Relaxed structures from a DFT study of CH adsorbed on Rh(111) precovered with 6.0 I per nm²

They can include metastable forms and reference structures, such as a clean host or a free molecule. Learned potentials proposed many of the starting structures, and made any amorphous part.

A slab (CHI6Rh64), relaxed in rev-vdW-DF2 with the first 32 atoms held:
72
Lattice="10.7803 0 0 -5.3901 9.336 0 0 0 22.5" pbc="T T F"
Rh 0 1.556 6
Rh 2.695 1.556 6
Rh 5.39 1.556 6
Rh 8.085 1.556 6
Rh -1.347 3.89 6
Rh 1.347 3.89 6
Rh 4.043 3.89 6
Rh 6.738 3.89 6
Rh -2.695 6.224 6
Rh 0 6.224 6
Rh 2.695 6.224 6
Rh 5.39 6.224 6
Rh -4.043 8.558 6
Rh -1.348 8.558 6
Rh 1.348 8.558 6
Rh 4.043 8.558 6
Rh 1.347 0.778 8.2
Rh 4.043 0.778 8.2
Rh 6.738 0.778 8.2
Rh 9.433 0.778 8.2
Rh 0 3.112 8.2
Rh 2.695 3.112 8.2
Rh 5.39 3.112 8.2
Rh 8.085 3.112 8.2
Rh -1.347 5.446 8.2
Rh 1.347 5.446 8.2
Rh 4.043 5.446 8.2
Rh 6.738 5.446 8.2
Rh -2.695 7.78 8.2
Rh 0 7.78 8.2
Rh 2.695 7.78 8.2
Rh 5.39 7.78 8.2
Rh 2.69 0.008 10.373
Rh 5.392 0.002 10.361
Rh 8.087 0.005 10.364
Rh -1.342 2.338 10.37
Rh 1.358 2.332 10.379
Rh 4.038 2.345 10.375
Rh 6.726 2.336 10.361
Rh -0.012 4.66 10.394
Rh 2.693 4.685 10.383
Rh 5.388 4.654 10.4
Rh 8.076 4.674 10.376
Rh -4.029 6.993 10.381
Rh -1.354 7.014 10.379
Rh 1.337 6.997 10.363
Rh 4.038 6.992 10.356
Rh 5.384 9.324 10.375
Rh 8.082 1.527 12.512
Rh 2.699 1.573 12.542
Rh 5.408 1.561 12.506
Rh 2.654 6.237 12.533
Rh 1.327 8.579 12.519
Rh 0 1.549 12.558
Rh -1.325 3.862 12.553
Rh 1.316 3.901 12.553
Rh -0.012 6.232 12.56
Rh -2.685 6.263 12.559
Rh 5.4 6.279 12.58
Rh -4.056 8.542 12.572
Rh -1.337 8.569 12.552
Rh 4.052 8.562 12.552
Rh 4.002 3.925 12.732
Rh 6.741 3.89 12.681
C 5.42 4.788 13.818
I 2.58 7.83 14.73
I 4.476 0.743 14.792
I 8.134 2.821 14.793
I 0.64 0.338 14.863
H 5.444 4.853 14.919
I -1.34 6.29 14.875
I 2.37 3.93 14.957

A slab (CHI6Rh64), relaxed in rev-vdW-DF2 with the first 32 atoms held:
72
Lattice="10.7803 0 0 -5.3901 9.336 0 0 0 22.5" pbc="T T F"
Rh 0 1.556 6
Rh 2.695 1.556 6
Rh 5.39 1.556 6
Rh 8.085 1.556 6
Rh -1.347 3.89 6
Rh 1.347 3.89 6
Rh 4.043 3.89 6
Rh 6.738 3.89 6
Rh -2.695 6.224 6
Rh 0 6.224 6
Rh 2.695 6.224 6
Rh 5.39 6.224 6
Rh -4.043 8.558 6
Rh -1.348 8.558 6
Rh 1.348 8.558 6
Rh 4.043 8.558 6
Rh 1.347 0.778 8.2
Rh 4.043 0.778 8.2
Rh 6.738 0.778 8.2
Rh 9.433 0.778 8.2
Rh 0 3.112 8.2
Rh 2.695 3.112 8.2
Rh 5.39 3.112 8.2
Rh 8.085 3.112 8.2
Rh -1.347 5.446 8.2
Rh 1.347 5.446 8.2
Rh 4.043 5.446 8.2
Rh 6.738 5.446 8.2
Rh -2.695 7.78 8.2
Rh 0 7.78 8.2
Rh 2.695 7.78 8.2
Rh 5.39 7.78 8.2
Rh 0.002 0.015 10.366
Rh 2.707 0.012 10.393
Rh 8.073 0.005 10.37
Rh 1.346 2.329 10.367
Rh 4.058 2.319 10.385
Rh 6.73 2.334 10.391
Rh 9.425 2.336 10.354
Rh -0.004 4.67 10.379
Rh 2.691 4.67 10.366
Rh 5.381 4.66 10.369
Rh 8.083 4.669 10.369
Rh -4.032 7.002 10.358
Rh -1.365 7.002 10.382
Rh 1.337 7.008 10.363
Rh 4.048 7.006 10.359
Rh -0.003 9.333 10.411
Rh -0.025 1.555 12.539
Rh -1.339 3.899 12.546
Rh 1.326 3.928 12.517
Rh 4.05 3.908 12.537
Rh 6.718 3.869 12.537
Rh 0.001 6.206 12.542
Rh 2.699 6.218 12.531
Rh 5.372 6.244 12.529
Rh 4.081 8.566 12.527
Rh 5.427 1.562 12.629
Rh 8.076 1.571 12.553
Rh -2.697 6.204 12.556
Rh -4.095 8.543 12.582
Rh 1.346 8.575 12.557
Rh 2.684 1.571 12.662
Rh -1.34 8.537 12.731
C -2.812 9.324 13.807
I -1.273 2.364 14.748
I 2.605 3.372 14.745
I 6.448 5.35 14.748
I 2.891 7.737 14.726
I -0.784 6.947 14.922
H -2.859 9.33 14.91
I 5.675 1.45 15.25

A slab (CHI6Rh64), relaxed in rev-vdW-DF2 with the first 32 atoms held:
72
Lattice="10.7803 0 0 -5.3901 9.336 0 0 0 22.5" pbc="T T F"
Rh 0 1.556 6
Rh 2.695 1.556 6
Rh 5.39 1.556 6
Rh 8.085 1.556 6
Rh -1.347 3.89 6
Rh 1.347 3.89 6
Rh 4.043 3.89 6
Rh 6.738 3.89 6
Rh -2.695 6.224 6
Rh 0 6.224 6
Rh 2.695 6.224 6
Rh 5.39 6.224 6
Rh -4.043 8.558 6
Rh -1.348 8.558 6
Rh 1.348 8.558 6
Rh 4.043 8.558 6
Rh 1.347 0.778 8.2
Rh 4.043 0.778 8.2
Rh 6.738 0.778 8.2
Rh 9.433 0.778 8.2
Rh 0 3.112 8.2
Rh 2.695 3.112 8.2
Rh 5.39 3.112 8.2
Rh 8.085 3.112 8.2
Rh -1.347 5.446 8.2
Rh 1.347 5.446 8.2
Rh 4.043 5.446 8.2
Rh 6.738 5.446 8.2
Rh -2.695 7.78 8.2
Rh 0 7.78 8.2
Rh 2.695 7.78 8.2
Rh 5.39 7.78 8.2
Rh 2.69 0.004 10.363
Rh 1.342 2.334 10.361
Rh 4.04 2.334 10.36
Rh 6.731 2.331 10.366
Rh 9.428 2.336 10.375
Rh -2.694 4.67 10.353
Rh 0.01 4.662 10.358
Rh 2.683 4.678 10.405
Rh 5.379 4.673 10.363
Rh -1.354 7.018 10.357
Rh 1.348 7.009 10.389
Rh 4.034 7.01 10.368
Rh 6.733 7.005 10.372
Rh 0 9.324 10.406
Rh 2.697 9.329 10.373
Rh 5.385 9.335 10.394
Rh 2.689 1.56 12.546
Rh 5.375 1.556 12.543
Rh 8.085 1.564 12.521
Rh 1.34 3.866 12.547
Rh 4.033 3.889 12.537
Rh 6.726 3.889 12.525
Rh -2.697 6.22 12.54
Rh -0.052 6.2 12.549
Rh 5.395 6.226 12.526
Rh -0.01 1.545 12.553
Rh -1.362 3.899 12.551
Rh -4.065 8.563 12.552
Rh -1.381 8.575 12.554
Rh 4.063 8.574 12.56
Rh 2.703 6.197 12.735
Rh 1.322 8.578 12.728
C 1.197 6.916 13.813
I 8.023 4.643 14.743
I 4.536 2.637 14.82
I 7.771 0.507 14.903
I 0.646 2.718 14.854
I 4.332 6.537 14.901
H 1.128 6.875 14.913
I -2.718 8.56 14.854

A slab (I6Rh64), relaxed in rev-vdW-DF2 with the first 32 atoms held:
70
Lattice="10.7803 0 0 -5.3901 9.336 0 0 0 22.5" pbc="T T F"
Rh 0 1.556 6
Rh 2.695 1.556 6
Rh 5.39 1.556 6
Rh 8.085 1.556 6
Rh -1.347 3.89 6
Rh 1.347 3.89 6
Rh 4.043 3.89 6
Rh 6.738 3.89 6
Rh -2.695 6.224 6
Rh 0 6.224 6
Rh 2.695 6.224 6
Rh 5.39 6.224 6
Rh -4.043 8.558 6
Rh -1.348 8.558 6
Rh 1.348 8.558 6
Rh 4.043 8.558 6
Rh 1.347 0.778 8.2
Rh 4.043 0.778 8.2
Rh 6.738 0.778 8.2
Rh 9.433 0.778 8.2
Rh 0 3.112 8.2
Rh 2.695 3.112 8.2
Rh 5.39 3.112 8.2
Rh 8.085 3.112 8.2
Rh -1.347 5.446 8.2
Rh 1.347 5.446 8.2
Rh 4.043 5.446 8.2
Rh 6.738 5.446 8.2
Rh -2.695 7.78 8.2
Rh 0 7.78 8.2
Rh 2.695 7.78 8.2
Rh 5.39 7.78 8.2
Rh 0 0.002 10.376
Rh 2.705 0.014 10.38
Rh 5.396 0 10.399
Rh 8.076 0.008 10.371
Rh 1.344 2.334 10.366
Rh 4.051 2.332 10.388
Rh 6.729 2.337 10.396
Rh 9.421 2.339 10.359
Rh -0.003 4.67 10.38
Rh 2.693 4.668 10.371
Rh 5.383 4.66 10.378
Rh 8.081 4.669 10.378
Rh -4.043 7 10.364
Rh -1.356 7.004 10.36
Rh 1.341 7.006 10.367
Rh 4.045 7.003 10.369
Rh 8.074 1.567 12.549
Rh -1.344 3.9 12.546
Rh 1.32 3.916 12.524
Rh 2.692 6.205 12.53
Rh -4.05 8.575 12.51
Rh 4.087 8.558 12.539
Rh 0.001 1.537 12.559
Rh 2.679 1.525 12.559
Rh 5.397 1.542 12.636
Rh 4.046 3.898 12.556
Rh 6.722 3.889 12.559
Rh -2.695 6.245 12.551
Rh 0.004 6.215 12.554
Rh 5.397 6.244 12.551
Rh -1.364 8.578 12.559
Rh 1.339 8.57 12.552
I -1.347 2.354 14.733
I 2.518 3.115 14.707
I -1.289 6.991 14.733
I 2.791 7.695 14.711
I 6.03 5.106 14.84
I 5.593 1.277 15.25
